Relaxed structures: amorphous Co66B22W12

A learned potential made each cell by melting and quenching, and DFT then relaxed it at 0 K.

A cell of the glass, with its volume free (22 B, 66 Co and 12 W atoms), relaxed in r2SCAN:
100
Lattice="10.079 0 0 0 10.079 0 0 0 10.079" pbc="T T T"
B 1.312 0.615 0.241
Co 5.702 1.915 0.228
Co 9.972 2.249 0.28
Co 3.325 0.174 0.362
Co 9.7 7.657 0.503
Co 9.039 4.542 0.639
Co 2.318 2.381 0.665
Co 5.275 6.229 0.658
B 7.059 0.211 0.782
W 4.083 3.898 0.839
B 1.801 7.192 0.823
W 9.329 9.955 0.788
Co 7.781 2.101 1.325
Co 5.317 9.569 1.34
Co 6.65 4.302 1.359
Co 7.84 6.489 1.361
Co 3.68 7.884 1.49
Co 1.542 8.998 1.649
B 5.975 7.693 1.743
Co 0.943 4.095 1.797
Co 2.757 5.688 1.756
Co 4.105 1.627 2.157
B 9.375 2.886 2.196
B 5.779 2.785 2.256
Co 0.385 6.445 2.275
Co 7.556 8.847 2.317
W 1.097 1.283 2.495
Co 6.351 0.823 2.956
Co 8.73 4.965 3.001
Co 3.447 9.743 3
Co 2.685 3.141 3.128
Co 4.654 4.636 3.122
B 3.942 6.52 3.128
Co 6.397 6.203 3.2
Co 9.869 9.013 3.235
Co 8.727 0.961 3.448
Co 7.504 3.014 3.508
Co 2.102 7.536 3.591
W 5.149 8.296 3.813
B 1.655 9.604 3.859
Co 0.14 3.134 4.013
Co 2.233 5.197 4.005
Co 8.459 7.399 4.043
Co 5.041 2.41 4.214
Co 0.201 5.982 4.573
Co 2.967 1.281 4.681
B 7.748 5.711 4.731
Co 7.23 9.372 4.668
Co 6.248 4.404 4.933
B 1.786 2.872 5.081
Co 0.752 0.754 5.206
B 8.794 2.13 5.156
Co 3.947 6.465 5.232
Co 6.826 1.529 5.371
Co 3.663 3.852 5.384
Co 8.724 4.219 5.445
Co 2.781 8.866 5.41
Co 4.946 0.107 5.455
Co 0.309 8.309 5.575
B 1.923 6.816 5.667
Co 6.467 6.979 5.676
B 8.245 8.329 6.08
Co 1.364 4.611 6.165
B 4.655 8.223 6.224
Co 8.747 0.349 6.321
B 4.264 1.856 6.28
B 5.103 5.265 6.317
Co 8.951 6.436 6.386
Co 0.123 2.603 6.506
Co 2.423 2.335 6.93
Co 5.458 3.408 6.939
Co 7.864 2.689 7.037
B 1.493 8.823 7.236
Co 7.172 5.047 7.252
W 6.481 9.204 7.26
Co 3.1 7.483 7.391
Co 3.383 4.852 7.55
Co 0.97 6.527 7.592
B 7.518 7.252 7.559
W 3.447 10.056 7.594
Co 5.748 1.377 7.742
Co 9.514 4.543 7.743
W 5.349 6.673 8.036
W 0.595 0.702 8.128
W 9.332 8.545 8.097
B 9.441 2.642 8.442
Co 3.974 2.576 8.732
W 7.954 0.927 8.91
W 1.498 3.672 8.85
B 2.415 1.433 9.015
Co 8.655 6.23 8.973
Co 5.488 4.383 9.058
Co 7.624 3.485 9.242
Co 1.763 8.507 9.338
Co 4.42 8.49 9.324
B 5.78 0.027 9.389
Co 3.176 6.163 9.484
B 6.935 5.616 9.72
W 7.071 8.209 9.758
Co 0.857 5.739 9.918

A cell of the glass, with its volume free (22 B, 66 Co and 12 W atoms), relaxed in r2SCAN:
100
Lattice="10.0685 0 0 0 10.0685 0 0 0 10.0685" pbc="T T T"
Co 0.971 1.695 0.056
Co 9.316 0.01 0.24
B 4.722 0.728 0.338
W 2.515 5.091 0.317
Co 5.273 4.437 0.353
Co 8.512 6.182 0.526
Co 10.066 7.888 0.553
W 7.526 8.562 1.149
B 1.86 3.049 1.237
W 7.608 3.988 1.15
Co 5.634 2.27 1.298
Co 4.411 6.384 1.346
Co 1.478 9.575 1.3
Co 3.165 1.324 1.651
B 0.207 0.953 1.882
Co 0.403 5.747 1.884
Co 3.631 3.742 2.009
Co 3.556 8.617 2.038
Co 5.57 0.025 2.063
W 7.943 1.115 2.089
Co 9.959 2.993 2.055
B 5.562 8.044 2.115
B 8.999 7.247 2.344
B 0.939 7.708 2.27
B 1.79 4.418 2.51
Co 6.88 6.514 2.506
Co 9.527 9.214 2.713
Co 2.489 6.457 2.763
B 1.783 0.635 3.048
B 4.508 2.128 2.984
W 5.771 4.137 3.035
W 8.647 5.183 3.36
Co 2.051 2.663 3.538
Co 8.05 2.933 3.626
Co 4.735 6.845 3.643
Co 3.801 0.422 3.732
Co 1.825 8.792 3.711
B 5.053 8.945 3.718
Co 7.124 8.975 3.661
Co 0.048 1.25 3.908
Co 6.157 1.416 4.071
B 10.032 3.213 4.066
Co 0.106 7.255 4.142
Co 3.498 4.744 4.193
Co 0.999 4.946 4.435
B 8.452 0.225 4.451
B 7.631 7.162 4.524
B 0.054 9.371 4.707
Co 6.501 5.57 4.873
Co 4.14 2.622 4.978
B 6.457 3.319 5.018
Co 2.492 6.699 5.155
Co 3.677 8.496 5.251
W 2.242 0.551 5.5
B 9.23 3.945 5.468
B 4.592 6.21 5.526
Co 5.945 8.006 5.524
B 7.009 0.061 5.639
Co 8.25 1.988 5.642
Co 8.856 5.935 5.656
Co 8.399 8.596 5.871
Co 4.933 0.24 5.971
W 1.196 2.859 5.955
B 0.696 6.461 6.057
Co 1.028 8.451 6.236
Co 9.85 0.536 6.333
Co 5.199 4.382 6.443
Co 2.789 4.767 6.455
Co 6.142 2.059 6.58
Co 7.583 4.071 6.694
Co 0.17 4.815 7.219
W 7.065 6.544 7.168
W 3.612 2.296 7.315
Co 4.422 6.822 7.363
B 9.423 9.157 7.564
Co 7.69 0.521 7.657
Co 9.547 7.117 7.663
W 3.243 9.055 7.654
Co 9.473 2.628 7.763
Co 2.014 6.683 7.75
Co 5.943 8.763 7.828
Co 1.52 1.118 7.888
B 6.114 4.835 8.329
Co 5.036 0.73 8.425
B 9.657 0.69 8.461
Co 1.768 3.585 8.469
Co 3.998 4.691 8.46
Co 6.278 2.859 8.822
Co 8.284 4.773 8.778
Co 8.033 8.395 8.838
Co 0.935 8.99 8.777
Co 0.551 6.087 9.389
Co 2.905 0.215 9.648
W 6.237 6.601 9.725
Co 8.43 2.17 9.777
Co 3.698 2.596 9.805
Co 6.775 0.469 9.947
Co 2.654 7.652 9.983
Co 0.075 3.98 10.059
Co 4.915 8.719 10.067

A cell of the glass, with its volume free (22 B, 66 Co and 12 W atoms), relaxed in r2SCAN:
100
Lattice="10.0665 0 0 0 10.0665 0 0 0 10.0665" pbc="T T T"
Co 7.514 3.683 0.139
Co 8.483 8.563 0.181
B 9.048 2.347 0.312
Co 1.148 5.344 0.391
Co 3.811 8.578 0.368
Co 6.121 9.881 0.485
Co 5.982 7.364 0.626
Co 5.317 2.264 0.821
Co 3.511 3.999 0.78
B 0.027 7.436 0.849
W 8.283 6.023 0.946
Co 3.665 6.228 0.87
Co 5.666 5.01 0.978
B 0.133 9.526 0.99
B 7.297 1.968 1.182
Co 2.821 1.925 1.411
B 1.529 3.572 1.53
Co 1.881 7.436 1.516
Co 8.421 0.388 1.639
Co 9.555 3.895 1.571
B 4.38 0.584 1.697
Co 0.411 1.571 1.752
W 2.226 9.786 1.886
B 2.27 5.212 2.122
B 5.12 9.118 2.175
Co 7.184 8.407 2.322
W 6.866 3.676 2.629
Co 0.302 6.291 2.741
B 2.772 3.497 2.817
Co 4.171 7.465 2.841
Co 9.795 8.82 2.772
W 6.34 0.922 2.931
Co 4.406 4.808 2.957
Co 6.514 6.163 3.15
Co 4.323 2.317 3.256
B 9.27 2.994 3.28
Co 0.983 4.054 3.436
Co 8.711 4.915 3.732
Co 9.537 1.129 3.794
Co 3.922 9.941 3.81
Co 2.521 6.012 3.95
Co 1.908 8.236 3.865
B 1.154 10.063 3.899
Co 2.015 1.787 4.001
Co 8.54 7.275 4.057
Co 7.931 9.665 4.284
W 5.85 8.455 4.46
Co 7.771 2.701 4.655
B 0.425 7.125 4.705
B 6.934 4.883 4.814
Co 5.481 3.458 4.929
Co 2.959 3.892 4.967
Co 4.83 5.789 5.023
Co 10.054 9.011 5.296
B 0.695 0.911 5.438
Co 6.169 1.04 5.387
Co 0.89 5.393 5.441
Co 3.577 7.757 5.357
W 0.076 3.055 5.482
Co 3.94 1.676 5.581
Co 2.343 9.893 5.7
Co 6.92 6.758 5.782
B 8.221 8.319 5.863
Co 8.697 0.954 6.065
Co 8.468 4.64 6.131
Co 4.556 9.613 6.379
Co 9.26 6.752 6.532
Co 3.035 5.719 6.662
B 5.338 7.551 6.758
Co 6.896 9.388 6.765
W 1.404 7.777 6.934
Co 4.258 3.534 6.987
Co 6.142 4.969 7.01
W 2.021 2.309 7.116
W 7.025 2.701 7.137
Co 0.621 0.313 7.399
B 3.665 7.806 7.428
W 0.712 4.837 7.803
Co 9.093 8.833 7.772
B 8.429 0.66 7.939
Co 9.339 2.647 8.045
Co 5.256 1.106 8.072
Co 2.956 9.711 8.199
Co 8.315 5.009 8.338
W 7.264 7.23 8.307
Co 5.257 8.77 8.545
Co 2.909 4.36 8.705
W 4.7 6.201 8.696
B 7.253 9.561 8.79
Co 9.837 6.862 8.942
Co 5.354 3.625 9.013
Co 2.343 6.876 9.009
B 1.652 0.964 9.091
Co 3.474 2.002 9.181
Co 7.364 1.461 9.324
B 6.643 5.316 9.318
Co 1.149 8.863 9.501
Co 9.758 0.702 9.555
B 9.512 4.224 9.66
Co 1.092 2.867 9.767

A cell of the glass, with its volume free (22 B, 66 Co and 12 W atoms), relaxed in r2SCAN:
100
Lattice="10.0753 0 0 0 10.0753 0 0 0 10.0753" pbc="T T T"
Co 0.79 7.54 0.152
B 0.372 4.984 0.342
Co 0.04 2.065 0.393
Co 5.689 5.032 0.41
B 7.555 5.903 0.439
Co 5.703 8.204 0.637
Co 0.264 9.759 0.603
Co 6.674 2.979 0.684
W 8.163 8.218 0.84
Co 8.655 4.287 0.921
Co 2.022 5.743 1.111
W 6.498 0.614 1.311
Co 3.592 4.167 1.467
B 8.719 0.247 1.655
Co 9.64 6.315 1.767
W 2.448 9.407 1.804
Co 3.443 1.594 1.897
B 5.064 2.816 1.909
W 4.272 6.646 1.981
Co 8.657 2.311 2.184
W 1.098 3.564 2.267
Co 7.052 5.798 2.342
Co 4.714 9.436 2.431
B 5.349 4.638 2.544
Co 0.421 0.898 2.645
Co 1.57 7.377 2.551
Co 9.564 8.756 2.9
Co 6.652 3.035 3.072
Co 6.67 8.17 3.052
B 8.442 7.07 3.237
W 8.992 4.635 3.481
Co 5.157 1.4 3.626
Co 3.837 3.396 3.633
W 7.683 0.598 3.744
Co 2.22 1.352 3.948
W 2.416 5.51 3.889
B 6.669 4.645 4.083
Co 3.832 7.786 4.07
B 3.613 9.957 4.141
Co 5.164 5.87 4.336
Co 1.69 8.959 4.268
B 1.867 3.354 4.379
Co 0.088 6.737 4.401
Co 10.066 2.629 4.582
Co 5.652 9.513 4.822
Co 9.911 0.222 4.927
Co 7.553 6.256 4.865
Co 8.213 8.511 4.946
B 0.6 4.614 5.01
Co 7.821 3.452 5.301
Co 5.398 3.536 5.36
B 2.155 7.388 5.456
B 8.606 1.604 5.593
B 1.817 2.17 5.763
W 4.041 1.448 5.907
Co 6.586 1.498 5.906
Co 3.023 3.851 5.897
Co 3.609 8.805 6.09
Co 1.766 0.222 6.238
Co 6.017 7.753 6.202
Co 0.175 8.339 6.23
Co 1.371 5.847 6.377
W 3.896 6.156 6.48
Co 6.387 5.334 6.653
W 8.993 5.041 6.758
Co 0.838 3.526 6.867
Co 8.246 10.002 6.877
B 6.791 3.325 7.04
Co 8.143 7.375 7.091
Co 5.394 9.939 7.266
Co 8.667 2.317 7.481
Co 4.811 3.617 7.721
B 2.598 4.452 7.718
B 0.069 6.839 7.651
Co 2.601 2.275 7.813
Co 1.948 7.891 7.755
Co 3.097 9.877 8.138
Co 0.604 0.401 8.238
Co 4.649 7.901 8.187
B 4.328 1.396 8.272
B 5.295 5.584 8.338
B 0.755 2.341 8.57
Co 9.437 8.572 8.636
W 6.474 1.664 8.656
Co 7.311 4.297 8.758
Co 1.354 5.712 8.753
Co 6.877 9.071 8.762
Co 9.726 3.916 8.897
Co 6.759 6.754 8.929
Co 3.589 5.23 9.292
Co 9.074 6.187 9.276
Co 8.496 0.532 9.514
B 1.812 9.237 9.53
B 8.321 2.672 9.669
Co 1.924 3.594 9.828
B 4.867 6.681 9.761
Co 4.305 2.619 9.918
Co 4.473 0.032 9.985
Co 2.214 1.195 9.972
Co 3.114 7.716 9.974
